Relaxed structures: I41md TaAs(001) on I4/mcm Mo5Si3(100)

4 cells of TaAs(001) on 1 of Mo5Si3(100), with [1-10] along [001]; the film is strained by +0.6% and −0.9% in the plane and +0.3% along its normal. The learned potential PET-MAD placed the film on the substrate, for up to three pairs of terminations. DFT then relaxed up to 6 Å on each side of the interface, with the rest of the substrate held and the rest of the film rigid, and the same atoms of each slab alone.

The interface (16 As, 30 Mo, 18 Si and 16 Ta atoms), relaxed in r2SCAN+rVV10:
80
Lattice="4.892 0 0 0 9.6335 0 0 0 38.4" pbc="T T F"
Si 2.435 1.567 6.789
Si 0.001 8.067 6.785
Mo 2.451 4.005 7.492
Mo 0.002 5.633 7.492
Mo 4.887 0.711 7.889
Mo 2.446 8.925 7.891
Si 0.007 3.202 8.264
Si 2.447 6.435 8.267
Mo 2.449 2.172 9.259
Mo 0.001 7.466 9.258
Si 1.222 0.003 9.994
Si 3.668 0.001 9.995
Mo 1.223 4.818 9.967
Mo 3.67 4.818 9.967
Mo 0.001 2.188 10.7
Mo 2.447 7.449 10.7
Si 2.446 3.203 11.598
Si 0 6.433 11.598
Mo 2.446 0.74 12.122
Mo 0 8.894 12.122
Mo 0 4.077 12.624
Mo 2.446 5.556 12.624
Si 0 1.611 13.17
Si 2.446 8.022 13.17
Mo 2.446 2.66 14.042
Mo 0 6.974 14.042
Mo 1.223 0 14.781
Mo 3.669 0 14.781
Si 1.223 4.817 14.781
Si 3.669 4.817 14.781
Mo 4.891 2.654 15.524
Mo 2.447 6.98 15.524
Si 2.446 1.602 16.385
Si 0.001 8.032 16.385
Mo 2.447 4.077 16.936
Mo 4.891 5.557 16.936
Mo 4.891 0.774 17.429
Mo 2.447 8.859 17.429
Si 4.886 3.245 17.999
Si 2.451 6.388 17.999
Mo 2.44 2.2 18.811
Mo 0.006 7.434 18.811
Si 1.223 0 19.583
Si 3.669 0 19.582
Mo 1.223 4.816 19.657
Mo 3.669 4.817 19.689
Mo 0.006 2.061 20.238
Mo 2.44 7.572 20.238
Ta 2.439 1.105 21.753
Ta 0.006 8.53 21.752
Ta 0.04 3.79 22.113
Ta 2.406 5.844 22.114
As 0.013 1.244 22.84
As 2.433 8.39 22.839
As 2.489 3.46 22.937
As 4.849 6.173 22.937
Ta 3.669 0 24.802
Ta 1.194 2.399 24.865
Ta 3.669 4.817 24.889
Ta 1.251 7.234 24.864
As 1.223 0 25.805
As 3.653 2.383 25.829
As 1.223 4.817 25.826
As 3.685 7.251 25.829
Ta 0 1.204 27.773
Ta 2.446 3.613 27.773
Ta 0 6.021 27.773
Ta 2.446 8.43 27.773
As 2.447 1.205 28.759
As 0.001 3.613 28.759
As 2.447 6.022 28.759
As 0.001 8.43 28.759
Ta 1.224 0.003 30.763
Ta 3.67 2.411 30.763
Ta 1.224 4.819 30.763
Ta 3.67 7.228 30.763
As 3.667 0.002 31.724
As 1.221 2.41 31.724
As 3.667 4.818 31.724
As 1.221 7.227 31.724

The strained slab of I41md TaAs(001) alone (16 As and 16 Ta atoms), relaxed in r2SCAN+rVV10:
32
Lattice="4.892 0 0 0 9.6335 0 0 0 23.04" pbc="T T F"
Ta 2.444 1.203 6.57
Ta 4.89 3.611 6.57
Ta 2.444 6.019 6.57
Ta 4.89 8.428 6.57
As 4.89 1.203 7.396
As 2.444 3.611 7.396
As 4.89 6.019 7.396
As 2.444 8.428 7.396
Ta 1.222 2.407 9.366
Ta 3.668 4.815 9.366
Ta 1.222 7.223 9.366
Ta 3.668 9.632 9.366
As 3.668 2.407 10.339
As 1.222 4.815 10.339
As 3.668 7.223 10.339
As 1.222 9.632 10.339
Ta 4.89 1.202 12.284
Ta 2.444 3.611 12.284
Ta 4.89 6.019 12.284
Ta 2.444 8.428 12.284
As 2.445 1.203 13.27
As 4.891 3.611 13.27
As 2.445 6.02 13.27
As 4.891 8.428 13.27
Ta 1.222 0.001 15.274
Ta 3.668 2.409 15.274
Ta 1.222 4.817 15.274
Ta 3.668 7.226 15.274
As 3.666 0 16.235
As 1.22 2.408 16.235
As 3.666 4.816 16.235
As 1.22 7.225 16.235

The interface (16 As, 30 Mo, 18 Si and 16 Ta atoms), relaxed in r2SCAN+rVV10:
80
Lattice="4.892 0 0 0 9.6335 0 0 0 38.4" pbc="T T F"
Mo 2.463 2.57 6.929
Mo 0.019 7.062 6.931
Si 1.227 4.809 7.202
Si 3.674 4.82 7.203
Mo 1.225 0.005 7.556
Mo 3.669 9.629 7.554
Mo 0.005 2.651 8.088
Mo 2.446 6.98 8.088
Si 2.449 1.615 9.122
Si 4.89 8.021 9.121
Mo 2.451 4.139 9.485
Mo 0.004 5.494 9.484
Mo 0.002 0.751 10.086
Mo 2.445 8.885 10.088
Si 0.003 3.202 10.576
Si 2.447 6.433 10.575
Mo 2.447 2.168 11.507
Mo 0 7.466 11.507
Si 1.223 0 12.213
Si 3.669 0 12.213
Mo 1.223 4.817 12.213
Mo 3.669 4.817 12.213
Mo 0 2.157 12.953
Mo 2.446 7.477 12.953
Si 2.446 3.205 13.825
Si 0 6.428 13.825
Mo 2.446 0.74 14.37
Mo 0 8.894 14.37
Mo 0 4.077 14.873
Mo 2.446 5.556 14.873
Si 4.856 1.57 15.399
Si 2.457 8.032 15.422
Mo 2.467 2.638 16.25
Mo 0.018 7.021 16.305
Si 1.324 4.84 17.022
Si 3.765 4.848 17.019
Mo 3.554 0.028 17.112
Mo 1.11 9.558 17.074
Mo 0.093 2.697 17.602
Mo 2.536 6.974 17.711
Si 2 1.445 18.891
Si 4.445 8.112 19.033
Mo 2.749 3.782 19.069
Mo 0.285 5.712 19.134
Mo 4.375 0.986 19.573
Si 0.405 3.375 19.951
Si 2.793 6.123 20.024
Mo 1.83 8.656 19.952
Ta 1.674 1.923 21.613
Ta 3.946 4.477 21.788
Ta 4.085 9.156 21.758
Ta 1.437 6.762 21.979
As 4.082 1.955 22.639
As 1.532 4.315 22.741
As 1.611 9.207 22.71
As 3.915 6.813 22.832
Ta 2.839 0.756 24.646
Ta 0.33 3.151 24.68
Ta 2.738 5.559 24.731
Ta 0.367 7.988 24.716
As 0.375 0.763 25.646
As 2.783 3.142 25.652
As 0.312 5.559 25.668
As 2.799 7.996 25.672
Ta 4.008 1.951 27.61
Ta 1.562 4.359 27.61
Ta 4.008 6.768 27.61
Ta 1.562 9.176 27.61
As 1.563 1.952 28.595
As 4.009 4.36 28.595
As 1.563 6.769 28.595
As 4.009 9.177 28.595
Ta 0.34 0.75 30.6
Ta 2.786 3.158 30.6
Ta 0.34 5.566 30.6
Ta 2.786 7.975 30.6
As 2.783 0.748 31.561
As 0.337 3.157 31.561
As 2.783 5.565 31.561
As 0.337 7.973 31.561

The interface (16 As, 30 Mo, 18 Si and 16 Ta atoms), relaxed in r2SCAN+rVV10:
80
Lattice="4.892 0 0 0 9.6335 0 0 0 40.32" pbc="T T F"
Mo 2.446 4.135 7.428
Mo 0 5.502 7.428
Si 0.005 3.092 8.061
Si 2.452 6.548 8.058
Mo 2.449 2.23 9.075
Mo 0.004 7.41 9.074
Si 1.222 0.003 9.531
Si 3.667 0.002 9.536
Mo 1.224 4.82 9.78
Mo 3.67 4.819 9.78
Mo 2.447 7.492 10.45
Mo 4.891 2.15 10.451
Si 2.447 3.187 11.4
Si 0.002 6.451 11.4
Mo 2.444 0.682 11.845
Mo 0.003 8.952 11.842
Mo 0 4.063 12.407
Mo 2.448 5.572 12.407
Si 0 1.611 12.936
Si 2.446 8.022 12.936
Mo 2.446 2.66 13.807
Mo 0 6.974 13.807
Mo 1.223 0 14.547
Mo 3.669 0 14.547
Si 1.223 4.817 14.547
Si 3.669 4.817 14.547
Mo 0 2.66 15.287
Mo 2.446 6.974 15.287
Si 2.442 1.605 16.152
Si 0.003 8.028 16.152
Mo 2.447 4.045 16.68
Mo 4.891 5.588 16.68
Mo 4.889 0.682 17.25
Mo 2.449 8.951 17.25
Si 4.891 3.183 17.704
Si 2.447 6.45 17.704
Mo 2.442 2.105 18.618
Mo 0.004 7.528 18.619
Mo 1.222 4.817 19.282
Mo 3.669 4.816 19.284
Si 1.223 0 19.634
Si 3.668 0 19.622
Mo 4.886 2.137 20.017
Mo 2.452 7.496 20.017
Si 2.435 3.13 20.912
Si 0.01 6.502 20.912
Mo 4.879 3.918 21.737
Mo 2.456 5.715 21.737
Ta 0.033 1.362 22.946
Ta 2.401 8.27 22.946
Ta 2.459 3.635 23.459
Ta 4.871 5.996 23.459
As 2.451 1.093 23.961
As 4.875 8.539 23.961
As 0.023 3.54 24.33
As 2.415 6.091 24.331
Ta 1.218 9.632 26.029
Ta 3.583 2.381 26.139
Ta 3.746 7.25 26.14
Ta 1.218 4.815 26.222
As 1.176 2.363 27.108
As 3.664 4.815 27.134
As 1.261 7.268 27.108
As 3.664 9.632 27.077
Ta 2.441 1.203 29.063
Ta 4.887 3.611 29.063
Ta 2.441 6.02 29.063
Ta 4.887 8.428 29.063
As 4.888 1.204 30.048
As 2.442 3.612 30.048
As 4.888 6.02 30.048
As 2.442 8.429 30.048
Ta 3.665 0.001 32.053
Ta 1.219 2.41 32.053
Ta 3.665 4.818 32.053
Ta 1.219 7.226 32.053
As 1.216 0 33.014
As 3.662 2.409 33.014
As 1.216 4.817 33.014
As 3.662 7.225 33.014
